Relaxed structures: Ag2ZnGeTe4

In Ag2ZnGeTe4, one Te atom in 16 was replaced by Br, I or Bi. All runs used one cell of 32 atoms, in which the atoms and the lattice relaxed.

Ag2ZnGeTe4 (I-42m), relaxed in r2SCAN+D3(BJ)-ATM:
{"group": "I-42m", "cell": {"a": 6.118, "c": 12.898}, "sites": [["Ag", "4d", 0, 0.5, 0.25], ["Ge", "2b", 0, 0, 0.5], ["Te", "8i", 0.2466, 0.2466, 0.3811], ["Zn", "2a", 0, 0, 0]]}

Br substituting for Te in Ag2ZnGeTe4 (I-42m), 1 in 16, relaxed in r2SCAN:
32
Lattice="6.184 -6.184 -0.0919 6.0551 6.0551 0 -0.1577 6.2127 13.1293" pbc="T T T"
Ge 3.042 3.013 0.038
Zn 6.035 6.076 0.093
Te 4.67 -1.616 1.446
Te 7.671 1.386 1.446
Te 1.512 1.567 1.636
Te 4.488 4.543 1.636
Ag 3.298 0.092 3.108
Ag 5.963 2.757 3.108
Ag 6.091 -3.137 3.278
Ag 9.192 -0.036 3.278
Br 8.11 4.001 4.49
Te 7.525 -1.47 4.966
Te 10.82 1.29 5.032
Te 4.434 1.621 5.073
Zn 9.235 2.876 6.374
Ge 5.999 0.056 6.488
Ge 6.253 5.857 6.57
Zn 2.859 3.196 6.743
Te 7.486 1.618 8
Te 10.492 4.625 8
Te 4.375 4.766 8.213
Te 7.344 7.735 8.213
Ag 5.899 3.106 9.748
Ag 9.004 6.211 9.748
Ag 2.772 6.288 9.856
Ag 5.822 9.339 9.856
Te 7.595 4.515 11.45
Te 4.456 1.6 11.565
Te 1.349 4.706 11.625
Te 4.383 7.728 11.577
Zn 6.027 6.084 12.964
Ge 2.919 3.137 13.072

Br substituting for Te in Ag2ZnGeTe4 (I-42m), 1 in 16, relaxed in PBEsol:
32
Lattice="6.1627 -6.1627 -0.0841 6.0257 6.0257 0 -0.1553 6.181 12.8277" pbc="T T T"
Zn 12.162 -0.11 0
Ge 3.032 2.993 0.042
Te 4.658 -1.594 1.452
Te 7.62 1.368 1.452
Te 1.483 1.548 1.634
Te 4.478 4.543 1.634
Ag 3.244 0.071 3.045
Ag 5.955 2.782 3.045
Ag 6.071 -3.12 3.205
Ag 9.146 -0.045 3.205
Br 8.05 4.001 4.394
Te 7.529 -1.503 4.834
Te 10.746 1.306 4.905
Te 4.423 1.603 4.927
Ge 5.991 0.035 6.346
Zn 9.183 2.868 6.269
Ge 6.235 5.816 6.353
Zn 2.875 3.151 6.577
Te 7.465 1.605 7.871
Te 10.446 4.587 7.871
Te 4.371 4.74 8.02
Te 7.311 7.68 8.02
Ag 5.874 3.094 9.527
Ag 8.957 6.177 9.527
Ag 2.779 6.238 9.628
Ag 5.814 9.272 9.628
Te 7.558 4.493 11.162
Te 4.448 1.577 11.271
Te 1.33 4.695 11.329
Te 4.386 7.666 11.281
Zn 6.006 6.046 12.666
Ge 2.906 3.12 12.777

I substituting for Te in Ag2ZnGeTe4 (I-42m), 1 in 16, relaxed in r2SCAN:
32
Lattice="6.2285 -6.2285 -0.0295 6.1425 6.1425 0 -0.0733 6.2158 12.995" pbc="T T T"
Ge 3.084 3.059 0.002
Zn 6.146 6.139 0.026
Te 4.692 -1.629 1.478
Te 7.771 1.45 1.478
Te 1.549 1.567 1.565
Te 4.575 4.594 1.565
Ag 3.302 0.097 3.078
Ag 6.045 2.84 3.078
Ag 6.214 -3.13 3.232
Ag 9.273 -0.072 3.232
I 7.857 4.428 4.84
Te 7.686 -1.543 4.944
Te 10.807 1.478 4.914
Te 4.591 1.552 5.014
Ge 6.158 -0.015 6.467
Ge 6.093 6.192 6.536
Zn 9.371 2.915 6.558
Zn 2.991 3.151 6.575
Te 7.633 1.53 8.034
Te 10.755 4.652 8.034
Te 4.534 4.677 8.101
Te 7.608 7.751 8.101
Ag 6.084 3.097 9.728
Ag 9.188 6.201 9.728
Ag 2.959 6.236 9.754
Ag 6.049 9.326 9.754
Te 7.728 4.557 11.405
Te 4.584 1.558 11.463
Te 1.492 4.651 11.476
Te 4.532 7.753 11.45
Zn 6.143 6.142 12.906
Ge 3.042 3.1 12.962

I substituting for Te in Ag2ZnGeTe4 (I-42m), 1 in 16, relaxed in PBEsol:
32
Lattice="6.205 -6.205 -0.0226 6.1266 6.1266 0 -0.063 6.1896 12.6758" pbc="T T T"
Ge 3.083 3.043 0.005
Zn 6.134 6.12 0.013
Te 4.676 -1.603 1.479
Te 7.73 1.45 1.479
Te 1.526 1.546 1.552
Te 4.58 4.601 1.552
Ag 3.23 0.061 3.028
Ag 6.066 2.897 3.028
Ag 6.191 -3.114 3.151
Ag 9.241 -0.064 3.151
I 7.813 4.44 4.734
Te 7.69 -1.563 4.791
Te 4.581 1.545 4.845
Te 10.763 1.491 4.766
Ge 6.149 -0.023 6.306
Zn 9.343 2.91 6.42
Zn 3.01 3.117 6.388
Ge 6.074 6.179 6.375
Te 7.62 1.535 7.875
Te 4.52 4.644 7.921
Te 10.718 4.633 7.875
Te 7.609 7.733 7.921
Ag 6.076 3.093 9.498
Ag 2.967 6.213 9.509
Ag 9.16 6.178 9.498
Ag 6.041 9.287 9.509
Te 7.701 4.552 11.11
Te 4.549 7.704 11.137
Te 4.591 1.536 11.152
Te 1.488 4.638 11.155
Ge 3.043 3.084 12.645
Zn 6.131 6.122 12.6

Bi substituting for Te in Ag2ZnGeTe4 (I-42m), 1 in 16, relaxed in r2SCAN:
32
Lattice="6.1875 -6.1875 0.0006 6.0874 6.0874 0 -0.0495 6.1368 13.0344" pbc="T T T"
Ge 9.175 3 0.004
Zn 6.087 6.088 0.029
Te 4.641 -1.614 1.547
Te 7.701 1.447 1.547
Te 1.549 1.557 1.564
Te 4.53 4.538 1.564
Ag 3.203 0.075 3.182
Ag 6.013 2.885 3.182
Ag 6.144 -3.166 3.284
Ag 9.253 -0.057 3.284
Bi 7.696 4.479 4.788
Te 7.639 -1.552 4.976
Te 10.76 1.415 5.052
Te 4.585 1.502 5.058
Zn 9.177 2.997 6.509
Ge 6.156 6.019 6.451
Ge 6.151 -0.064 6.56
Zn 2.978 3.11 6.587
Te 7.635 1.456 8.103
Te 10.719 4.54 8.103
Te 4.578 4.622 8.075
Te 7.553 7.597 8.075
Ag 6.062 3.015 9.742
Ag 9.16 6.112 9.742
Ag 3.014 6.116 9.782
Ag 6.059 9.16 9.782
Te 7.646 4.529 11.438
Te 4.566 1.521 11.525
Te 1.513 4.574 11.518
Te 4.504 7.671 11.507
Ge 9.151 3.023 13.008
Zn 6.095 6.08 12.991

Bi substituting for Te in Ag2ZnGeTe4 (I-42m), 1 in 16, relaxed in PBEsol:
32
Lattice="6.1637 -6.1637 -0.002 6.0639 6.0639 0 -0.052 6.1159 12.7523" pbc="T T T"
Ge 3.074 -3.074 0.001
Zn 6.063 6.065 0.029
Te 4.644 -1.602 1.539
Te 7.666 1.42 1.539
Te 1.532 1.536 1.565
Te 4.528 4.532 1.565
Ag 3.205 0.077 3.095
Ag 5.987 2.859 3.095
Ag 6.123 -3.155 3.216
Ag 9.219 -0.059 3.216
Bi 7.669 4.459 4.641
Te 7.627 -1.563 4.835
Te 10.704 1.424 4.924
Te 4.555 1.509 4.932
Ge 6.136 5.992 6.308
Ge 6.128 -0.064 6.414
Zn 9.134 2.993 6.375
Zn 2.97 3.094 6.441
Te 4.545 4.603 7.928
Te 7.525 7.583 7.928
Te 7.614 1.468 7.958
Te 10.66 4.514 7.958
Ag 6.034 3.008 9.528
Ag 9.12 6.094 9.528
Ag 2.999 6.102 9.575
Ag 6.026 9.128 9.575
Te 7.6 4.528 11.15
Te 4.558 1.506 11.245
Te 1.489 4.575 11.237
Te 4.496 7.632 11.239
Ge 9.109 3.019 12.726
Zn 6.072 6.055 12.703

Bi substituting for Te in Ag2ZnGeTe4 (I-42m), 1 in 16, relaxed in r2SCAN+D3(BJ)-ATM:
32
Lattice="6.1529 -6.1529 0.0006 6.052 6.052 0 -0.0498 6.1018 12.9843" pbc="T T T"
Ge 9.121 2.983 0.006
Zn 6.053 6.051 0.03
Te 4.621 -1.605 1.542
Te 7.657 1.431 1.542
Te 1.54 1.545 1.561
Te 4.507 4.512 1.561
Ag 3.196 0.079 3.169
Ag 5.973 2.856 3.169
Ag 6.108 -3.154 3.272
Ag 9.206 -0.056 3.272
Bi 7.654 4.45 4.758
Te 7.595 -1.543 4.952
Te 10.697 1.407 5.037
Te 4.554 1.498 5.046
Ge 6.125 5.979 6.422
Ge 6.116 -0.064 6.536
Zn 9.12 2.984 6.484
Zn 2.956 3.096 6.562
Te 4.55 4.596 8.044
Te 7.508 7.554 8.044
Te 7.594 1.451 8.074
Te 10.653 4.51 8.074
Ag 6.022 2.995 9.704
Ag 2.997 6.083 9.745
Ag 9.109 6.082 9.704
Ag 6.021 9.107 9.745
Te 7.6 4.504 11.387
Te 4.543 1.509 11.484
Te 1.503 4.549 11.472
Te 4.478 7.626 11.465
Zn 6.061 6.043 12.938
Ge 9.096 3.008 12.957
